Relaxed structures from a DFT study of the aqueous equilibrium [Hg(H2O)6]²⁺ + C3H2O4²⁻ ⇌ [Hg(C3H3O4)(OH)(H2O)2] + 3 H2O; ligand, in any protonation state: malonate

They can include metastable forms and fragments. Learned potentials proposed many of the starting structures.

A dissolved species (3 C, 6 H, 1 Hg and 6 O atoms, singlet), relaxed in B3LYP-D4 in a continuum of water:
16
pbc="F F F"
Hg 2.047 -1.533 0.764
O -1.568 1.017 0.533
C -1.885 0.819 -0.628
O -3.07 1.169 -1.12
C -1.008 0.167 -1.672
C 0.356 -0.167 -1.098
O 0.375 -1.275 -0.411
O 1.324 0.576 -1.244
H -0.909 0.858 -2.522
H -1.52 -0.741 -2.026
O 0.607 0.259 2.287
O 3.622 -1.857 1.957
H -3.609 1.591 -0.423
H -0.099 0.538 1.669
H 1.133 1.059 2.439
H 4.205 -2.48 1.493

A dissolved species (3 C, 4 H, 1 Hg and 5 O atoms, singlet), relaxed in B3LYP-D4 in a continuum of water:
13
pbc="F F F"
Hg 2.922 0.042 0.143
O 0.424 0.101 1.763
C 0.127 0.391 0.608
O 0.991 0.481 -0.369
C -1.303 0.67 0.183
C -1.933 -0.53 -0.488
O -3.173 -0.271 -0.902
O -1.396 -1.611 -0.632
H -1.91 0.928 1.063
H -1.341 1.517 -0.518
O 4.805 -0.389 0.631
H -3.557 -1.069 -1.315
H 5.343 -0.26 -0.168

A dissolved species (3 C, 8 H, 1 Hg and 7 O atoms, singlet), relaxed in B3LYP-D4 in a continuum of water:
19
pbc="F F F"
Hg 1.921 0.55 1.178
O 0.933 0.153 -0.601
C 0.195 1.119 -1.064
O 0.22 2.277 -0.651
C -0.767 0.678 -2.153
C -1.964 -0.034 -1.565
O -2.82 -0.43 -2.501
O -2.152 -0.228 -0.376
H -0.274 -0.01 -2.857
H -1.129 1.546 -2.723
O 2.955 0.878 2.877
O 1.771 -2.14 1.534
O -0.727 0.251 2.087
H -3.584 -0.875 -2.085
H 3.277 1.793 2.842
H 1.387 -2.479 0.71
H 2.662 -2.522 1.56
H -0.718 -0.602 2.547
H -1.186 0.073 1.242

A dissolved species (3 C, 12 H, 1 Hg and 9 O atoms, singlet), relaxed in B3LYP-D4 in a continuum of water:
25
pbc="F F F"
Hg -0.585 -0.84 0.472
O 0.537 2.66 -1.609
C 1.779 2.653 -1.858
O 2.342 3.39 -2.704
C 2.696 1.682 -1.08
C 1.937 0.881 -0.044
O 1.352 -0.176 -0.475
O 1.878 1.298 1.136
H 3.488 2.276 -0.601
H 3.164 1.011 -1.815
O -0.02 -3.14 1.161
O -2.778 -1.179 1.36
O 0.131 0.016 2.658
O -1.342 -1.952 -1.609
O -1.411 1.34 -0.332
H -2.809 -2.044 1.803
H -0.643 1.783 -0.792
H -2.016 -2.618 -1.392
H 0.838 0.569 2.215
H 0.049 -3.165 2.13
H -1.808 -1.298 -2.155
H -3.414 -1.251 0.628
H -0.533 0.646 2.979
H -0.76 -3.734 0.95
H -2.074 1.192 -1.024

A dissolved species with 12 outer waters (3 C, 32 H, 1 Hg and 19 O atoms, singlet), relaxed in B3LYP-D4 in a continuum of water:
55
pbc="F F F"
Hg 2.047 0.749 0.087
O 1.138 0.721 -1.775
C 0.546 1.782 -2.231
O 0.758 2.935 -1.85
C -0.482 1.463 -3.306
C -1.516 0.482 -2.793
O -1.956 -0.358 -3.689
O -1.92 0.512 -1.627
H 0.022 1.046 -4.189
H -1.006 2.382 -3.608
O 2.94 0.717 1.913
O 3.134 -1.589 -0.716
O -0.581 1.13 0.793
H -2.689 -0.999 -3.329
H 3.552 1.491 1.906
H 2.368 -2.063 -1.124
H 3.23 -1.941 0.191
H -0.764 0.428 1.467
H -1.097 0.926 -0.011
O 0.751 -2.79 2.414
H 0.724 -3.48 3.094
H 1.704 -2.524 2.338
O -2.884 -1.687 -0.265
H -3.454 -1.432 0.475
H -2.567 -0.843 -0.661
O 0.957 -2.732 -1.949
H 0.331 -2.98 -1.216
H 1.144 -3.561 -2.412
O 4.315 3.1 1.54
H 3.515 3.499 1.114
H 4.483 3.645 2.323
O -3.729 -2.017 -2.893
H -4.632 -1.646 -3.049
H -3.616 -2.051 -1.917
O -0.757 -0.52 2.941
H -0.119 0.102 3.367
H -0.235 -1.341 2.785
O 0.004 3.378 2.143
H -0.346 2.629 1.594
H -0.751 3.959 2.314
O 2.031 4.123 0.4
H 1.702 3.704 -0.422
H 1.314 3.95 1.053
O 1.103 1.358 3.824
H 1.797 1.111 3.159
H 0.687 2.151 3.427
O 3.309 -1.928 2.087
H 4.025 -2.241 2.66
H 3.315 -0.934 2.14
O -0.689 -3.345 0.102
H -1.461 -2.736 0.077
H -0.195 -3.135 0.927
O -6.199 -0.954 -3.449
H -6.361 -0.119 -2.98
H -6.941 -1.524 -3.191

A dissolved species with 12 outer waters (3 C, 30 H, 1 Hg and 18 O atoms, singlet), relaxed in B3LYP-D4 in a continuum of water:
52
pbc="F F F"
Hg 0.844 -1.325 -0.31
O -2.618 1.152 -1.343
C -3.134 0.328 -2.096
O -4.422 0.084 -2.133
C -2.334 -0.492 -3.086
C -0.937 -0.773 -2.563
O -0.929 -1.356 -1.399
O 0.073 -0.46 -3.193
H -2.272 0.07 -4.029
H -2.853 -1.441 -3.284
O -0.059 1.185 0.083
O 2.613 -1.443 0.677
H -4.943 0.59 -1.416
H -0.816 1.288 -0.524
H 0.656 1.795 -0.22
H 3.229 -1.932 0.076
O 4.775 0.042 -1.886
H 4.659 0.41 -0.984
H 3.956 0.338 -2.354
O -5.755 1.19 -0.185
H -5.135 0.928 0.537
H -6.575 0.701 -0.017
O -2.836 -2.07 0.594
H -2.376 -1.858 -0.243
H -2.084 -2.198 1.212
O 2.443 1.063 -2.966
H 2.293 1.682 -2.217
H 1.659 0.478 -2.969
O -0.484 -1.893 2.04
H -0.61 -0.97 2.364
H 0.309 -2.246 2.504
O -3.523 0.519 1.303
H -3.13 0.954 0.521
H -3.374 -0.44 1.105
O 3.876 0.915 0.651
H 4.325 1.085 1.492
H 3.384 0.052 0.761
O 2.167 2.566 -0.643
H 2.325 3.512 -0.507
H 2.836 2.084 -0.091
O 1.98 -2.784 2.931
H 2.324 -2.298 2.135
H 2.35 -2.317 3.696
O -1.028 0.77 2.586
H -0.592 1.032 1.737
H -1.976 0.719 2.33
O 4.318 -2.556 -1.19
H 5.143 -2.93 -0.845
H 4.559 -1.648 -1.511
O -0.607 2.548 4.644
H -0.772 1.939 3.884
H -0.924 3.411 4.34

A dissolved species with 12 outer waters (3 C, 34 H, 1 Hg and 20 O atoms, singlet), relaxed in B3LYP-D4 in a continuum of water:
58
pbc="F F F"
Hg 0.821 0.824 0.502
O -0.314 1.266 -1.211
C -0.836 2.46 -1.266
O -0.463 3.409 -0.581
C -1.987 2.568 -2.251
C -3.105 1.607 -1.903
O -3.863 1.291 -2.922
O -3.288 1.19 -0.759
H -1.633 2.358 -3.271
H -2.401 3.588 -2.238
O 1.856 0.653 2.284
O 0.105 -1.776 0.533
O -1.635 1.3 1.661
H -4.623 0.652 -2.675
H 2.733 0.299 2.061
H -0.587 -2.085 -0.109
H 0.942 -2.225 0.286
H -1.873 0.607 2.318
H -2.239 1.188 0.904
O 2.713 -0.327 -1.033
H 2.849 -1.155 -0.52
H 3.469 0.274 -0.817
O -0.725 -0.743 -3.093
H -0.625 -0.002 -2.457
H 0.206 -0.983 -3.309
O -5.783 -0.375 -2.376
H -5.938 -0.969 -3.127
H -5.37 -0.934 -1.676
O 2.253 3.241 2.893
H 2.119 2.262 2.76
H 2.921 3.318 3.59
O -2.015 -0.543 3.706
H -2.635 -1.269 3.543
H -1.118 -0.952 3.632
O -1.759 -2.54 -1.289
H -1.446 -1.928 -2.001
H -2.621 -2.176 -0.989
O 2.884 -2.966 2.995
H 2.803 -3.866 3.344
H 2.02 -2.53 3.197
O 1.985 -1.176 -3.523
H 2.317 -0.861 -2.645
H 2.273 -2.099 -3.585
O 0.519 -1.532 3.215
H 0.235 -1.773 2.301
H 1.012 -0.688 3.044
O 3.202 3.664 0.358
H 3.683 4.504 0.312
H 2.894 3.59 1.297
O 4.654 1.489 -0.417
H 5.211 1.218 0.328
H 4.164 2.289 -0.096
O 2.706 -2.744 0.282
H 2.849 -2.897 1.251
H 3.007 -3.548 -0.167
O -4.176 -1.392 -0.405
H -4.468 -1.602 0.495
H -3.878 -0.454 -0.378

A dissolved species (12 H, 1 Hg and 6 O atoms, charge +2, singlet), relaxed in B3LYP-D4 in a continuum of water:
19
pbc="F F F"
Hg 0.02 -0.007 -0.004
O 1.536 -0.562 1.784
O 1.261 2.035 -0.307
O -1.457 1.198 1.474
O -1.522 0.526 -1.776
O -1.201 -2.06 0.322
O 1.489 -1.195 -1.498
H 1.732 -1.514 1.766
H -2.14 -1.919 0.117
H 1.85 -0.581 -2.16
H -1.044 0.602 -2.619
H 1.086 2.395 -1.193
H -1.872 0.582 2.101
H 2.214 1.844 -0.298
H 1.099 -0.412 2.639
H -1.183 -2.306 1.262
H 0.979 -1.845 -2.01
H -0.943 1.811 2.026
H -1.905 1.406 -1.624

A dissolved species (14 H, 1 Hg and 7 O atoms, charge +2, singlet), relaxed in B3LYP-D4 in a continuum of water:
22
pbc="F F F"
Hg -0.097 -0.043 -0.116
O -0.272 1.58 -1.964
O -1.771 1.572 0.632
O 2.106 1.01 -0.103
O 1.363 -2.017 0.095
O -0.712 -1.401 -2.078
O 0.272 0.055 2.37
O -1.778 -1.617 0.746
H 0.417 1.388 -2.621
H -0.057 2.468 -1.633
H -1.691 1.654 1.597
H -1.564 2.456 0.287
H 2.015 1.936 -0.383
H 2.433 1.055 0.811
H 2.241 -1.73 0.394
H 1.028 -2.58 0.812
H 0.078 -1.877 -2.385
H -0.958 -0.823 -2.819
H 0.778 -0.735 2.621
H 0.859 0.799 2.583
H -2.491 -1.124 1.184
H -2.197 -2.026 -0.029

A dissolved species (10 H, 1 Hg and 5 O atoms, charge +2, singlet), relaxed in B3LYP-D4 in a continuum of water:
16
pbc="F F F"
Hg -0.065 0.077 -0.146
O -0.14 2.29 0.648
O 0.06 -0.383 -2.451
O -0.289 -1.793 1.276
O 2.283 0.137 -0.057
O -2.408 0.137 -0.385
H -0.368 2.298 1.594
H 0.742 2.697 0.598
H 0.977 -0.583 -2.709
H -0.444 -1.187 -2.663
H -0.586 -1.507 2.157
H 0.582 -2.199 1.424
H 2.576 0.326 0.851
H 2.65 -0.741 -0.264
H -2.755 0.98 -0.045
H -2.815 -0.548 0.172

A dissolved species (8 H, 1 Hg and 4 O atoms, charge +2, singlet), relaxed in B3LYP-D4 in a continuum of water:
13
pbc="F F F"
Hg -0.004 0.014 0.095
O 0.986 -0.068 -1.977
O 0.573 -1.601 1.627
O -2.271 -0.159 0.07
O 1.13 1.848 0.872
H 0.857 2.065 1.781
H 0.789 0.743 -2.48
H -2.669 0.559 -0.456
H 0.62 -0.796 -2.511
H 0.098 -2.433 1.453
H -2.548 -0.984 -0.369
H 1.518 -1.824 1.552
H 0.92 2.638 0.343

A dissolved species (12 H, 1 Hg and 6 O atoms, charge +2, singlet), relaxed in B3LYP-D4 in a continuum of water:
19
pbc="F F F"
Hg 0.014 -0.023 0.008
O 1.54 -0.585 1.782
O 1.249 2.023 -0.302
O -1.468 1.174 1.483
O -1.516 0.51 -1.778
O -1.211 -2.071 0.337
O 1.477 -1.201 -1.501
H 1.748 -1.534 1.754
H -2.139 -1.94 0.08
H 1.818 -0.585 -2.171
H -1.027 0.614 -2.612
H 1.074 2.379 -1.19
H -1.657 0.641 2.273
H 2.204 1.842 -0.288
H 1.107 -0.45 2.642
H -1.242 -2.283 1.285
H 0.968 -1.86 -2.003
H -1.02 1.969 1.818
H -1.922 1.379 -1.616

A dissolved species with 12 outer waters (38 H, 1 Hg and 19 O atoms, charge +2, singlet), relaxed in B3LYP-D4 in a continuum of water:
58
pbc="F F F"
Hg 0.103 -0.307 0.228
O -1.469 0.889 -1.231
O -0.38 1.633 1.757
O 1.813 1.301 -0.455
O 2.125 -1.592 -0.326
O -0.578 -2.088 -1.478
O 0.854 -1.138 2.491
O -1.903 -1.374 1.201
H -0.997 0.983 -2.101
H -1.54 1.802 -0.87
H -1.154 1.346 2.296
H -0.698 2.353 1.165
H 1.461 2.071 -0.959
H 2.129 1.661 0.403
H 2.762 -1.325 0.373
H 1.862 -2.53 -0.15
H -0.065 -1.81 -2.265
H -1.525 -1.928 -1.661
H 0.566 -2.08 2.485
H 1.835 -1.129 2.422
H -2.222 -0.756 1.903
H -2.564 -1.36 0.471
O -1.173 1.062 -5.958
H -2.142 1.081 -5.917
H -0.939 1.83 -6.504
O -0.506 -3.495 2.212
H -1.198 -2.875 1.88
H -0.914 -4.014 2.921
O 3.471 -0.576 1.884
H 4.283 -0.762 2.378
H 3.246 0.367 2.052
O -2.348 0.414 3.215
H -1.748 0.134 3.954
H -3.157 0.762 3.619
O -1.173 3.416 -0.181
H -1.785 4.167 -0.181
H -0.481 3.606 -0.858
O -3.209 -1.169 -1.201
H -4.112 -1.12 -1.546
H -2.805 -0.275 -1.312
O 0.002 1.142 -3.47
H -0.413 1.102 -4.365
H 0.614 0.374 -3.397
O 1.543 -1.095 -3.001
H 2.097 -1.562 -3.644
H 1.97 -1.222 -2.125
O 0.785 3.303 -2.06
H 1.382 3.925 -2.501
H 0.53 2.623 -2.733
O -0.367 -0.42 4.85
H 0.185 -0.629 4.057
H 0.091 0.308 5.296
O 2.312 1.908 2.2
H 1.328 1.88 2.261
H 2.587 2.767 2.552
O 0.9 -4.025 -0.127
H 0.261 -3.548 -0.699
H 0.461 -4.007 0.751

A dissolved species with 12 outer waters (36 H, 1 Hg and 18 O atoms, charge +2, singlet), relaxed in B3LYP-D4 in a continuum of water:
55
pbc="F F F"
Hg 0.432 -0.282 0.596
O 1.464 -1.157 2.654
O 1.964 1.597 0.673
O -0.762 1.142 2.245
O -1.217 0.596 -0.919
O -0.934 -2.322 0.777
O 1.947 -1.504 -0.708
H 0.698 -1.573 3.113
H -1.85 -1.986 0.597
H 2.16 -0.99 -1.533
H -0.726 0.869 -1.734
H 1.552 2.338 0.161
H -1.481 0.602 2.659
H 2.809 1.384 0.192
H 1.65 -0.326 3.141
H -0.914 -2.53 1.74
H 1.472 -2.327 -0.988
H -0.074 1.321 2.92
H -1.491 1.454 -0.51
O 3.523 -0.903 -5.157
H 3.733 -0.221 -5.815
H 2.902 -1.495 -5.611
O 0.689 3.496 -0.822
H -0.191 3.497 -0.372
H 0.988 4.418 -0.848
O -1.638 2.93 0.445
H -2.464 3.396 0.638
H -1.388 2.428 1.261
O -3.232 -0.996 0.312
H -2.763 -0.399 -0.304
H -4.026 -1.343 -0.161
O 0.376 1.694 -2.847
H 0.53 2.467 -2.249
H 0.017 2.058 -3.671
O 1.721 1.503 3.404
H 1.988 1.726 2.482
H 2.219 2.09 3.993
O -2.807 -0.47 2.969
H -3.114 -0.644 2.045
H -3.579 -0.161 3.465
O 0.452 -3.743 -1.106
H -0.048 -3.792 -1.934
H -0.174 -3.36 -0.446
O -0.882 -2.331 3.519
H -1.082 -3.027 4.162
H -1.652 -1.713 3.517
O 2.592 0.089 -2.763
H 2.887 -0.241 -3.644
H 1.82 0.685 -2.913
O 4.178 1.106 -0.79
H 3.71 0.728 -1.576
H 4.731 0.384 -0.454
O -5.469 -2.027 -0.887
H -5.976 -1.388 -1.413
H -5.272 -2.748 -1.506

A dissolved species (3 C, 6 H, 1 Hg and 6 O atoms, singlet), relaxed in B3LYP-D4 in a continuum of water:
16
pbc="F F F"
Hg 0.082 1.95 1.864
O -0.974 -2.702 -1.865
C -0.505 -1.628 -1.238
O 0.596 -1.597 -0.715
C -1.487 -0.478 -1.269
C -0.937 0.721 -0.519
O -0.402 1.664 -1.097
O -1.05 0.619 0.776
H -1.679 -0.218 -2.32
H -2.433 -0.822 -0.823
O 2.091 0.281 0.898
O 1.028 3.264 3.043
H -0.313 -3.42 -1.835
H 2.453 -0.232 1.636
H 1.579 -0.367 0.372
H 1.951 2.964 3.093

A dissolved species (3 C, 4 H, 1 Hg and 5 O atoms, singlet), relaxed in B3LYP-D4 in a continuum of water:
13
pbc="F F F"
Hg -0.853 0.458 2.863
O 1 0.726 -2.632
C 0.858 -0.499 -2.124
O 1.636 -1.406 -2.353
C -0.358 -0.625 -1.239
C -0.084 -0.129 0.174
O -1.142 -0.175 0.938
O 1.02 0.259 0.544
H -0.657 -1.681 -1.179
H -1.2 -0.051 -1.654
O -0.581 1.039 4.749
H 1.811 0.769 -3.175
H -1.45 1.314 5.09

A dissolved species (3 C, 8 H, 1 Hg and 7 O atoms, singlet), relaxed in B3LYP-D4 in a continuum of water:
19
pbc="F F F"
Hg -0.1 -2.028 0.238
O 1.057 2.948 2.294
C -0.017 3.287 1.601
O -0.389 4.448 1.546
C -0.781 2.184 0.885
C -0.208 0.78 0.933
O 0.804 0.507 1.601
O -0.86 -0.083 0.233
H -0.91 2.484 -0.167
H -1.798 2.154 1.311
O 1.759 -1.088 -1.516
O 0.529 -3.932 0.494
O -1.596 -2.293 -2.016
H 1.194 1.954 2.197
H 1.307 -0.404 -2.035
H 1.942 -1.793 -2.157
H 0.686 -4.284 -0.398
H -1.208 -1.673 -2.654
H -1.411 -3.169 -2.39

A dissolved species (3 C, 12 H, 1 Hg and 9 O atoms, singlet), relaxed in B3LYP-D4 in a continuum of water:
25
pbc="F F F"
Hg -0.782 0.758 -0.273
O -0.114 -1.345 -1.045
C 0.165 -2.185 -0.117
O -0.672 -2.619 0.708
C 1.636 -2.576 0.005
C 2.372 -1.295 0.437
O 2.282 -0.968 1.655
O 2.942 -0.603 -0.45
H 2.008 -2.914 -0.971
H 1.758 -3.363 0.759
O -2.485 -0.612 0.791
O 0.284 0.851 1.92
O -1.727 1.192 -2.475
O 1.381 1.579 -1.034
O -1.718 2.913 0.222
H -2.596 -0.33 1.714
H -1.953 -1.454 0.832
H 1.051 0.221 1.883
H 0.683 1.731 2.009
H -2.118 0.372 -2.821
H -2.472 1.81 -2.392
H 1.352 1.657 -2.001
H 2.008 0.832 -0.852
H -0.998 3.508 0.491
H -2.286 2.84 1.007

A dissolved species with 12 outer waters (3 C, 32 H, 1 Hg and 19 O atoms, singlet), relaxed in B3LYP-D4 in a continuum of water:
55
pbc="F F F"
Hg -0.01 -2.234 -0.089
O -1.88 2.917 1.652
C -2.884 2.123 1.327
O -3.954 2.208 1.91
C -2.648 1.134 0.203
C -1.707 0.006 0.586
O -1.209 -0.117 1.697
O -1.485 -0.824 -0.405
H -2.218 1.65 -0.67
H -3.607 0.697 -0.106
O 2.042 -0.557 -0.644
O 1.325 -3.733 0.158
O 0.454 -2.535 -3.462
H -0.995 2.77 1.142
H 1.763 0.167 -1.25
H 2.499 -1.234 -1.19
H 1.968 -3.591 -0.573
H 0.039 -1.648 -3.342
H -0.217 -3.176 -3.115
O 1.406 5.119 0.773
H 1.23 5.389 1.712
H 2.369 5.171 0.669
O 1.027 1.641 -1.981
H 1.594 2.271 -2.448
H 0.749 2.09 -1.143
O 0.789 5.832 3.335
H -0.067 5.389 3.563
H 1.428 5.489 3.977
O 2.664 -3.103 2.47
H 2.856 -3.936 2.924
H 2.189 -3.369 1.645
O -0.277 -5.829 -0.492
H 0.239 -6.562 -0.858
H 0.39 -5.143 -0.228
O -0.839 -0.085 -3.065
H -0.17 0.583 -2.795
H -1.272 -0.308 -2.219
O -1.441 -4.283 -2.508
H -1.087 -4.847 -1.782
H -2.157 -3.738 -2.111
O 1.929 0.776 1.734
H 2.8 1.108 1.998
H 2.099 0.211 0.944
O 0.373 2.65 0.488
H 0.803 3.543 0.587
H 0.938 2.015 1.003
O -3.424 -2.545 -1.568
H -3.998 -2.891 -0.867
H -2.885 -1.857 -1.131
O 2.751 -2.797 -2.088
H 1.945 -2.728 -2.672
H 3.484 -3.076 -2.656
O -1.59 4.585 3.894
H -1.789 4.008 3.127
H -2.332 5.207 3.939

A dissolved species with 12 outer waters (3 C, 28 H, 1 Hg and 17 O atoms, singlet), relaxed in B3LYP-D4 in a continuum of water:
49
pbc="F F F"
Hg -2.045 -0.45 1.397
O -0.868 0.252 -4.321
C -0.336 -0.744 -3.66
O 0.837 -1.101 -3.78
C -1.286 -1.423 -2.705
C -1.28 -0.76 -1.336
O -2.129 -1.28 -0.506
O -0.529 0.177 -1.049
H -0.987 -2.473 -2.57
H -2.313 -1.403 -3.097
O -2.105 0.41 3.218
H -0.21 0.741 -4.935
H -2.902 0.996 3.267
O -4.143 2.254 3.398
H -4.677 2.151 4.2
H -3.541 3.017 3.585
O -0.246 -2.171 2.116
H 0.548 -1.595 2.229
H -0.053 -2.732 1.326
O 1.879 -0.448 2.408
H 2.344 -0.39 1.537
H 2.552 -0.759 3.032
O 2.075 -2.438 -1.62
H 1.64 -1.997 -2.38
H 2.451 -1.705 -1.08
O 3.047 -0.329 -0.077
H 2.682 0.427 -0.614
H 4.01 -0.214 -0.083
O -0.25 2.364 3.446
H 0.298 2.178 4.223
H -0.863 1.584 3.368
O -1.858 -1.328 5.291
H -1.979 -0.687 4.545
H -2.263 -0.894 6.056
O 0.224 -3.725 -0.111
H 0.902 -3.266 -0.674
H 0.624 -4.577 0.116
O -2.248 4.216 3.768
H -1.461 3.616 3.716
H -2.225 4.589 4.662
O 2.73 0.851 -4.183
H 2.196 0.027 -4.112
H 3.64 0.57 -4.361
O 0.714 1.649 -5.828
H 1.592 1.488 -5.406
H 0.794 1.305 -6.731
O 1.842 1.547 -1.6
H 0.975 1.09 -1.586
H 2.201 1.389 -2.5

A dissolved species with 12 outer waters (3 C, 36 H, 1 Hg and 21 O atoms, singlet), relaxed in B3LYP-D4 in a continuum of water:
61
pbc="F F F"
Hg 0.014 -1.01 -0.487
O -0.635 3.902 2.224
C -1.451 4.066 1.204
O -1.871 5.179 0.908
C -1.881 2.832 0.436
C -0.983 1.614 0.558
O -0.254 1.473 1.561
O -1.078 0.785 -0.41
H -2.04 3.097 -0.616
H -2.866 2.535 0.84
O 1.503 0.362 -2.677
O 1.165 -2.666 -0.874
O -2.19 -2.169 -1.354
H -0.347 2.936 2.241
H 1.546 -0.537 -3.058
H 2.192 0.391 -1.978
H 2.118 -2.446 -0.737
H -1.991 -2.479 -2.272
H -2.182 -2.96 -0.77
O -1.243 -1.678 1.826
H -1.603 -2.541 1.524
H -0.429 -1.904 2.328
O 2.1 0.039 1.861
H 1.244 0.516 1.807
H 1.868 -0.874 2.139
O 1.194 3.533 -0.88
H 1.461 4.281 -0.297
H 0.346 3.806 -1.258
O -0.049 7.161 1.633
H -0.784 6.543 1.42
H -0.206 7.94 1.077
O 1.178 -2.37 -3.543
H 1.217 -2.612 -2.577
H 1.837 -2.924 -3.986
O -3.519 -0.048 1.986
H -3.782 -0.128 1.042
H -2.688 -0.565 2.037
O -1.971 -4.095 0.629
H -2.575 -4.78 0.949
H -1.054 -4.445 0.753
O -4.148 -0.362 -0.741
H -3.481 -1.04 -1.014
H -5.007 -0.785 -0.886
O -1.501 -2.818 -3.917
H -1.649 -3.742 -4.169
H -0.518 -2.715 -3.876
O 0.7 -4.487 0.955
H 0.91 -3.852 0.203
H 1.214 -5.291 0.785
O 3.318 0.437 -0.52
H 3.975 1.139 -0.408
H 2.874 0.33 0.365
O 1.255 -2.488 2.763
H 1.462 -2.778 3.664
H 1.178 -3.31 2.22
O 3.89 -2.215 -0.658
H 3.843 -1.228 -0.679
H 4.265 -2.468 -1.515
O 2.054 5.577 0.792
H 2.713 6.136 0.354
H 1.338 6.197 1.074
